Relaxed surfaces of Y2ZnSe4 (Fd-3m)

Miller indices refer to the conventional cell with roughly a = 11.6 Å. A slab's termination, or an adsorbate's site, needn't be the most stable one. Unless it was free, the lattice is the bulk crystal's, which may come from another functional.

A (100) slab (32 Se, 16 Y and 8 Zn atoms), relaxed in r2SCAN+rVV10 with the first 26 atoms held:
56
Lattice="8.0697 0 0 0 16.1394 0 0 0 26.7123" pbc="T T F"
Y 0 0 11.93
Se 2.005 2.017 11.921
Se 6.065 2.017 11.921
Y 0 4.035 11.93
Se 2.005 6.052 11.939
Se 6.065 6.052 11.939
Y 0 8.07 11.93
Se 2.005 10.087 11.921
Se 6.065 10.087 11.921
Y 0 12.105 11.93
Se 2.005 14.122 11.939
Se 6.065 14.122 11.939
Zn 4.035 2.017 13.356
Zn 4.035 10.087 13.356
Se 0 4.048 14.774
Se 4.035 4.048 14.792
Y 2.017 6.052 14.783
Y 6.052 6.052 14.783
Se 0 8.057 14.774
Se 4.035 8.057 14.792
Se 0 12.117 14.774
Se 4.035 12.117 14.792
Y 2.017 14.122 14.783
Y 6.052 14.122 14.783
Se 0 16.127 14.774
Se 4.035 16.127 14.792
Se 4.035 3.998 8.92
Se 4.035 8.107 8.92
Se 4.035 12.169 8.869
Se 4.035 16.075 8.869
Se 0 3.815 8.987
Se 0 8.29 8.987
Se 0 0.204 9.106
Zn 0 6.052 9.149
Se 0 11.9 9.106
Y 2.166 1.903 9.203
Y 5.903 1.903 9.203
Y 2.166 10.201 9.203
Y 5.903 10.201 9.203
Zn 4.035 6.052 10.246
Zn 4.035 14.122 10.396
Zn 0 1.733 16.516
Zn 0 10.371 16.516
Zn 0 6.052 17.354
Y 4.035 3.713 17.492
Y 4.035 8.392 17.492
Y 4.035 12.169 17.535
Y 4.035 16.075 17.535
Se 2.088 14.122 17.591
Se 5.981 14.122 17.591
Se 2.262 6.052 17.72
Se 5.808 6.052 17.72
Se 2.016 1.965 17.865
Se 6.054 1.965 17.865
Se 2.016 10.139 17.865
Se 6.054 10.139 17.865

A (111) slab (32 Se, 16 Y and 8 Zn atoms), relaxed in r2SCAN+rVV10:
56
Lattice="8.0697 0 0 0 13.9771 0 0 0 28.4778" pbc="T T F"
Y 2.017 1.159 7.979
Se 6.052 5.901 9.019
Se 4.155 9.255 9.153
Se 7.949 9.255 9.153
Se 2.017 12.889 9.248
Se 4.038 2.27 9.274
Se 8.067 2.27 9.274
Zn 6.052 3.653 9.426
Se 2.017 5.727 9.38
Se 6.052 12.832 9.434
Zn 2.017 9.463 9.984
Y 4.09 6.943 10.76
Y 8.015 6.943 10.76
Y 6.052 10.427 10.857
Y 2.017 3.546 11.045
Y 4.067 13.866 11.029
Y 8.038 13.866 11.029
Se 2.017 8.222 12.437
Se 6.052 8.093 12.506
Se 2.017 1.141 12.572
Se 6.052 1.13 12.633
Se 4.063 4.664 12.574
Se 8.042 4.664 12.574
Se 4.058 11.58 12.646
Se 8.047 11.58 12.646
Zn 6.052 3.472 13.475
Zn 2.017 10.487 13.552
Y 2.017 5.918 14.166
Y 6.052 12.719 14.312
Zn 6.052 8.149 14.926
Zn 2.017 1.187 15.003
Se 2.017 3.529 15.844
Se 0.023 7.056 15.831
Se 4.012 7.056 15.831
Se 6.052 3.518 15.906
Se 0.028 13.972 15.903
Se 4.007 13.972 15.903
Se 6.052 10.414 16.041
Se 2.017 10.543 15.972
Y 6.052 1.113 17.433
Y 0.032 4.77 17.449
Y 4.003 4.77 17.449
Y 2.017 8.21 17.621
Y 0.055 11.693 17.718
Y 3.98 11.693 17.718
Zn 6.052 9.173 18.494
Se 2.017 5.804 19.044
Zn 2.017 1.006 19.052
Se 6.052 12.909 19.098
Se 0.003 2.389 19.204
Se 4.032 2.389 19.204
Se 6.052 5.747 19.23
Se 0.12 9.381 19.325
Se 3.915 9.381 19.325
Se 2.017 12.735 19.459
Y 6.052 3.5 20.499

A (100) slab (16 Se, 8 Y and 4 Zn atoms), relaxed in r2SCAN+rVV10 with the first 14 atoms held:
28
Lattice="8.0697 0 0 0 8.0697 0 0 0 25.2948" pbc="T T F"
Se 0.013 0 10.503
Se 4.022 0 10.503
Y 2.017 2.017 10.512
Se 0.013 4.035 10.521
Se 4.022 4.035 10.521
Y 2.017 6.052 10.512
Zn 6.052 0 11.939
Se 2.017 2.03 13.356
Se 6.052 2.03 13.374
Y 0 4.035 13.365
Y 4.035 4.035 13.365
Se 2.017 6.039 13.356
Se 6.052 6.039 13.374
Zn 2.017 0 14.792
Se 6.052 1.965 7.514
Se 6.052 6.104 7.514
Y 4.061 0 7.744
Y 8.044 0 7.744
Se 2.017 1.921 7.768
Se 2.017 6.149 7.768
Zn 6.052 4.035 8.738
Zn 2.017 4.035 15.781
Y 6.052 1.818 16.051
Y 6.052 6.252 16.051
Se 0.034 0 16.354
Se 4.001 0 16.354
Se 4.245 4.035 16.378
Se 7.86 4.035 16.378

A (310) slab (48 Se, 24 Y and 12 Zn atoms), relaxed in r2SCAN+rVV10 with the first 28 atoms held:
84
Lattice="11.4123 0 0 0 18.0444 0 0 0 25.2417" pbc="T T F"
Y 0 3.609 11.265
Se 2.844 3.62 11.259
Se 8.568 3.597 11.27
Se 2.862 12.643 11.259
Y 5.706 12.631 11.265
Se 8.55 12.62 11.27
Zn 4.28 1.804 12.167
Se 0.009 6.31 12.155
Y 2.853 6.316 12.167
Se 5.697 6.321 12.178
Zn 1.427 10.827 12.167
Se 0.009 15.343 12.178
Y 2.853 15.338 12.167
Se 5.697 15.332 12.155
Y 0 0 13.069
Se 8.568 0.011 13.063
Se 2.862 9.011 13.075
Y 5.706 9.022 13.069
Se 8.55 9.034 13.063
Se 2.844 18.033 13.075
Se 5.715 2.712 13.983
Y 8.559 2.707 13.971
Se 11.403 2.701 13.96
Zn 9.986 7.218 13.971
Se 5.715 11.723 13.96
Y 8.559 11.729 13.971
Se 11.403 11.735 13.983
Zn 7.133 16.24 13.971
Se 2.786 1.895 7.463
Se 2.92 10.917 7.463
Se 7.365 0.243 7.574
Se 9.754 9.265 7.574
Y 5.446 1.966 8.151
Y 0.26 10.988 8.151
Se 5.627 4.652 8.423
Se 0.079 13.674 8.423
Y 2.814 4.522 8.639
Se 0.068 4.569 8.621
Y 2.893 13.544 8.639
Se 5.638 13.591 8.621
Zn 1.983 0.378 9.085
Zn 3.723 9.4 9.085
Y 11.078 7.203 9.394
Se 2.658 7.267 9.41
Y 6.04 16.225 9.394
Se 3.048 16.289 9.41
Se 8.377 7.086 9.697
Se 8.741 16.108 9.697
Y 8.568 0.746 10.182
Y 8.55 9.769 10.182
Zn 7.011 5.274 10.336
Zn 10.107 14.296 10.336
Se 0.016 0.905 10.372
Se 5.69 9.927 10.372
Se 5.723 0.815 10.608
Se 11.396 9.837 10.608
Se 8.585 5.409 14.882
Se 8.534 14.431 14.882
Se 2.884 5.444 14.96
Y 5.73 5.455 14.972
Se 2.822 14.467 14.96
Y 11.388 14.477 14.972
Y 2.609 8.208 15.674
Y 3.097 17.23 15.674
Zn 1.743 3.538 15.939
Se 5.5 8.22 15.865
Zn 3.964 12.56 15.939
Se 0.206 17.242 15.865
Se 11.269 8.015 15.98
Se 5.849 17.038 15.98
Zn 11.008 1.532 16.387
Zn 6.11 10.554 16.387
Y 5.753 1.77 16.535
Y 11.365 10.792 16.535
Se 8.56 1.671 16.634
Se 8.559 10.693 16.634
Se 3.055 1.665 16.863
Se 2.651 10.688 16.863
Y 8.872 4.311 17.328
Y 8.247 13.334 17.328
Se 6.141 4.381 17.605
Se 10.977 13.403 17.605
Se 0.125 3.486 17.748
Se 5.581 12.508 17.748

A (210) slab (32 Se, 16 Y and 8 Zn atoms), relaxed in r2SCAN+rVV10 with the first 22 atoms held:
56
Lattice="11.4123 0 0 -5.7061 12.7593 0 0 0 25.5237" pbc="T T F"
Zn 7.133 8.294 10.844
Se 0.009 0.004 11.494
Y 2.853 0 11.482
Se -2.844 6.367 11.486
Y 0 6.38 11.482
Se 2.844 6.392 11.478
Se -0.009 12.755 11.47
Zn 4.28 4.466 12.12
Se 0.009 8.927 12.746
Se 2.844 2.54 12.762
Y 0 2.552 12.758
Se 8.568 2.564 12.754
Y 2.853 8.932 12.758
Se 5.697 8.936 12.77
Zn 7.133 0.638 13.396
Se -0.009 5.1 14.022
Se 5.715 5.108 14.046
Y 8.559 5.104 14.034
Se -2.862 11.496 14.03
Se 2.862 11.471 14.038
Y 5.706 11.483 14.034
Zn -1.427 9.569 14.672
Se 7.463 3.635 7.397
Se 2.938 5.213 7.48
Y 5.603 5.402 8.075
Se 3.095 1.272 8.864
Zn 2.187 3.45 8.908
Se 5.66 7.962 8.864
Se 8.568 1.076 9.006
Y 2.833 7.596 9.018
Se 0.077 7.693 8.988
Y 5.852 1.635 9.078
Y 8.678 3.736 10.021
Se 0.092 3.825 10.179
Se 2.655 10.128 10.191
Se -2.935 10.284 10.184
Y -0.232 10.087 10.328
Se 5.815 3.99 10.429
Zn 3.689 12.231 10.414
Se -2.995 7.732 14.912
Y 3.17 1.351 15.212
Se 2.808 7.527 15.249
Se 0.264 1.353 15.374
Se 5.939 1.194 15.489
Y 5.664 7.717 15.467
Zn 1.754 5.505 16.084
Zn -0.401 3.499 16.343
Y 2.303 10.005 16.314
Y 5.861 3.896 16.485
Se 8.658 3.991 16.58
Se 5.081 10.222 16.571
Se 3.165 3.619 16.784
Se -0.361 9.311 16.868
Y -2.177 6.761 17.324
Se 6.448 6.409 17.812
Se 0.204 5.294 17.881

A (100) slab (32 Se, 16 Y and 8 Zn atoms), relaxed in r2SCAN+rVV10:
56
Lattice="8.0697 0 0 0 16.1394 0 0 0 26.7305" pbc="T T F"
Se 0 12.131 7.5
Se 0 16.113 7.5
Se 4.035 12.217 7.716
Se 4.035 16.027 7.716
Y 1.997 14.122 7.87
Y 6.073 14.122 7.87
Zn 0 1.246 9.458
Zn 0 10.858 9.458
Se 2.039 6.052 10.301
Se 6.031 6.052 10.301
Y 4.035 0.035 10.456
Se 2.047 2.087 10.505
Se 6.023 2.087 10.505
Se 2.047 10.017 10.505
Se 6.023 10.017 10.505
Y 4.035 12.069 10.456
Se 2.027 14.122 10.638
Se 6.043 14.122 10.638
Y 4.035 4.172 10.66
Y 4.035 7.933 10.66
Zn 0 6.052 11.689
Zn 0 14.122 12.047
Se 4.035 0.047 13.348
Se 0 4.053 13.326
Se 0 8.051 13.326
Se 4.035 12.058 13.348
Se 0 0.047 13.382
Y 2.017 2.026 13.365
Y 6.052 2.026 13.365
Se 4.035 4.053 13.404
Se 4.035 8.051 13.404
Y 2.017 10.078 13.365
Y 6.052 10.078 13.365
Se 0 12.058 13.382
Zn 4.035 14.122 14.683
Zn 4.035 6.052 15.042
Y 0 4.172 16.07
Y 0 7.933 16.07
Se 2.008 14.122 16.092
Se 6.062 14.122 16.092
Se 1.988 2.087 16.226
Se 6.082 2.087 16.226
Se 1.988 10.017 16.226
Se 6.082 10.017 16.226
Y 0 0.035 16.275
Y 0 12.069 16.275
Se 1.996 6.052 16.43
Se 6.074 6.052 16.43
Zn 4.035 1.246 17.272
Zn 4.035 10.858 17.272
Y 2.038 14.122 18.861
Y 6.032 14.122 18.861
Se 0 12.217 19.015
Se 0 16.027 19.015
Se 4.035 12.131 19.23
Se 4.035 16.113 19.23
